Relaxed surfaces of LiAsTeO6 (P-31c)

Miller indices refer to the conventional cell with roughly a = 5.0 Å, c = 9.2 Å. A slab's termination, or an adsorbate's site, needn't be the most stable one. Unless it was free, the lattice is the bulk crystal's, which may come from another functional.

A (10-12) slab (8 As, 8 Li, 48 O and 8 Te atoms), relaxed in r2SCAN:
72
Lattice="4.9572 0 0 0 12.7562 0 0 0 26.0721" pbc="T T F"
O 0.06 8.732 6.786
O 1.417 6.275 7.163
O 3.931 12.619 7.231
O 2.963 2.319 7.281
O 3.819 5.605 7.824
Te 4.82 7.253 7.758
As 2.529 0.884 7.942
O 1.617 12.028 7.857
Li 4.544 3.191 8.227
O 0.888 1.474 8.618
O 3.139 7.844 8.565
Li 2.684 9.832 8.563
As 2.316 6.206 8.724
Te 0.006 12.534 8.8
O 1.73 4.505 9.063
O 4.395 10.716 9.22
O 0.802 7.081 9.422
O 3.343 0.629 9.53
O 4.005 3.393 10.294
O 1.61 9.757 10.337
O 3.043 6.06 10.433
O 0.724 12.283 10.593
Te 2.391 4.298 10.861
As 0.086 10.607 10.945
O 1.436 2.644 11.161
O 4.18 8.987 11.176
Li 2.468 0.601 11.45
Li 4.922 6.951 11.425
O 0.775 4.953 11.702
O 3.525 11.293 11.731
As 4.875 3.335 11.925
Te 2.565 9.643 12.021
O 4.219 1.632 12.248
O 1.915 7.876 12.422
O 3.364 4.188 12.533
O 0.943 10.542 12.57
O 1.535 0.522 13.502
O 4.071 6.876 13.539
O 0.564 3.188 13.65
O 3.216 9.432 13.824
Te 4.871 1.421 14.051
As 2.561 7.729 14.147
O 3.911 12.527 14.342
O 1.703 6.111 14.37
Li 2.514 4.113 14.647
Li 0.01 10.463 14.622
O 3.256 2.077 14.896
O 1.043 8.42 14.911
As 2.393 0.457 15.127
Te 0.087 6.766 15.211
O 1.754 11.537 15.479
O 4.393 5.004 15.639
O 0.868 1.307 15.735
O 3.431 7.671 15.778
O 4.093 10.435 16.542
O 1.676 3.983 16.65
O 3.041 0.348 16.852
O 0.748 6.559 17.01
As 0.163 4.858 17.348
Te 2.472 11.286 17.272
Li 4.752 1.232 17.509
O 4.297 3.22 17.507
O 1.59 9.59 17.454
Li 2.892 7.873 17.845
As 4.907 10.18 18.13
O 3.616 5.459 18.248
O 0.862 11.792 18.215
Te 2.616 3.811 18.314
O 4.472 8.745 18.791
O 3.504 11.202 18.842
O 1.061 4.789 18.909
O 2.418 2.332 19.286

A (11-24) slab (12 As, 12 Li, 72 O and 12 Te atoms), relaxed in r2SCAN with the first 36 atoms held:
108
Lattice="8.5861 0 0 0 13.6855 0 0 0 23.4078" pbc="T T F"
O 4.234 6.411 10.547
O 4.352 13.254 10.547
O 1.607 6.559 10.688
O 6.979 13.401 10.688
Li 4.293 1.796 10.85
As 2.862 5.217 10.85
Te 5.724 5.217 10.85
O 7.037 6.632 10.758
Li 4.293 8.638 10.85
Te 2.862 12.06 10.85
As 5.724 12.06 10.85
O 1.549 13.475 10.758
O 7.037 3.802 10.941
O 1.549 10.645 10.941
O 1.607 3.875 11.012
O 6.979 10.718 11.012
O 4.234 4.023 11.152
O 4.352 10.866 11.152
O 0.059 1.364 12.256
O 8.527 8.207 12.256
O 2.686 1.511 12.396
O 5.901 8.354 12.396
O 5.842 1.585 12.466
O 2.744 8.428 12.466
As 1.431 0.17 12.558
Te 7.155 0.17 12.558
Li 0 3.591 12.558
Te 1.431 7.013 12.558
As 7.155 7.013 12.558
Li 0 10.434 12.558
O 2.744 5.597 12.65
O 5.901 5.671 12.72
O 5.842 12.44 12.65
O 2.686 12.514 12.72
O 8.527 5.819 12.861
O 0.059 12.661 12.861
O 4.248 2.418 6.804
O 4.338 9.261 6.804
O 6.898 0.191 6.986
O 1.84 0.319 6.975
O 1.688 7.033 6.986
O 6.746 7.162 6.975
O 1.774 2.974 7.288
O 6.812 9.817 7.288
O 6.895 2.997 7.359
O 1.691 9.84 7.359
As 2.84 1.481 7.547
As 5.746 8.324 7.547
Te 5.765 1.447 7.585
Li 8.438 6.5 7.641
Te 2.821 8.289 7.585
Li 0.148 13.343 7.641
O 4.271 0.282 7.902
Li 4.325 5.202 7.882
O 4.316 7.125 7.902
Li 4.261 12.045 7.882
O 8.525 4.604 8.708
O 0.062 11.447 8.708
O 2.755 4.834 9.044
O 5.895 4.759 8.971
O 2.691 11.602 8.971
O 5.831 11.677 9.044
Te 1.435 3.419 9.118
As 7.158 3.423 9.125
As 1.428 10.266 9.125
Te 7.151 10.262 9.118
O 2.772 1.964 9.28
O 5.815 8.806 9.28
O 5.873 2.052 9.385
O 8.523 2.244 9.403
O 2.713 8.895 9.385
O 0.063 9.086 9.403
O 4.356 3.143 14.004
O 7.006 3.335 14.023
O 4.23 9.986 14.004
O 1.58 10.178 14.023
O 1.522 3.423 14.128
O 7.065 10.266 14.128
Te 2.858 1.968 14.29
As 5.721 1.964 14.283
As 2.865 8.806 14.283
Te 5.728 8.81 14.29
O 1.538 0.553 14.364
O 6.984 0.628 14.436
O 7.048 7.396 14.364
O 1.602 7.47 14.436
O 4.355 0.782 14.7
O 4.231 7.625 14.7
Li 8.554 0.185 15.525
O 0.022 5.105 15.506
Li 0.032 7.028 15.525
O 8.564 11.948 15.506
Te 7.114 3.94 15.823
Li 4.145 5.73 15.767
Te 1.472 10.783 15.823
Li 4.442 12.572 15.767
As 1.453 3.906 15.861
As 7.133 10.748 15.861
O 5.984 2.39 16.049
O 2.602 9.233 16.049
O 2.519 2.413 16.12
O 6.067 9.256 16.12
O 2.453 5.068 16.432
O 5.981 5.196 16.422
O 6.133 11.911 16.432
O 2.605 12.039 16.422
O 0.045 2.969 16.604
O 8.541 9.812 16.604

A (11-20) slab (10 As, 10 Li, 60 O and 10 Te atoms), relaxed in r2SCAN with the first 30 atoms held:
90
Lattice="8.5861 0 0 0 9.4339 0 0 0 26.0984" pbc="T T F"
O 4.234 3.401 11.227
O 4.352 8.118 11.227
O 1.607 3.401 11.431
O 6.979 8.118 11.431
O 7.037 3.401 11.533
O 1.549 8.118 11.533
O 2.744 1.316 12.087
O 5.842 6.033 12.087
O 5.901 1.316 12.189
O 2.686 6.033 12.189
O 8.527 1.316 12.393
O 0.059 6.033 12.393
Li 4.293 0 13.049
Te 1.431 2.358 13.049
As 7.155 2.358 13.049
Li 4.293 4.717 13.049
As 1.431 7.075 13.049
Te 7.155 7.075 13.049
O 8.527 3.401 13.706
O 0.059 8.118 13.706
O 5.901 3.401 13.909
O 2.686 8.118 13.909
O 2.744 3.401 14.011
O 5.842 8.118 14.011
O 7.037 1.316 14.566
O 1.549 6.033 14.566
O 1.607 1.316 14.668
O 6.979 6.033 14.668
O 4.234 1.316 14.871
O 4.352 6.033 14.871
O 2.613 1.893 6.753
O 6.134 1.864 6.82
O 2.452 6.581 6.82
O 5.974 6.61 6.753
Li 4.412 2.52 7.277
Li 4.174 7.237 7.277
O 8.562 1.067 7.462
O 0.024 5.784 7.462
Te 1.436 2.118 8.091
As 7.164 2.1 8.071
As 1.422 6.817 8.071
Te 7.15 6.835 8.091
O 8.513 3.301 8.41
O 0.074 8.018 8.41
O 5.965 3.312 8.931
O 2.621 8.029 8.931
O 2.658 3.312 9.041
O 5.928 8.029 9.041
O 7.043 1.212 9.635
O 1.543 5.929 9.635
O 1.592 1.213 9.763
O 6.994 5.93 9.763
O 4.23 1.33 9.905
O 4.357 6.046 9.905
As 2.87 2.356 10.57
Te 5.723 2.359 10.557
Te 2.863 7.076 10.557
As 5.716 7.073 10.57
Li 8.572 0.037 10.715
Li 0.015 4.754 10.715
Li 8.572 4.68 15.384
Li 0.015 9.397 15.384
As 2.87 2.361 15.529
Te 5.723 2.358 15.541
Te 2.863 7.075 15.541
As 5.716 7.078 15.529
O 4.23 3.387 16.193
O 4.357 8.104 16.193
O 1.592 3.504 16.335
O 6.994 8.221 16.335
O 7.043 3.505 16.463
O 1.543 8.222 16.463
O 2.658 1.405 17.057
O 5.928 6.122 17.057
O 5.965 1.405 17.167
O 2.621 6.122 17.167
O 8.513 1.416 17.689
O 0.074 6.133 17.689
Te 1.436 2.599 18.007
As 7.164 2.617 18.028
As 1.422 7.334 18.028
Te 7.15 7.316 18.007
O 8.562 3.65 18.637
O 0.024 8.367 18.637
Li 4.412 2.197 18.822
Li 4.174 6.914 18.822
O 2.613 2.824 19.345
O 6.134 2.853 19.278
O 5.974 7.541 19.345
O 2.452 7.57 19.278
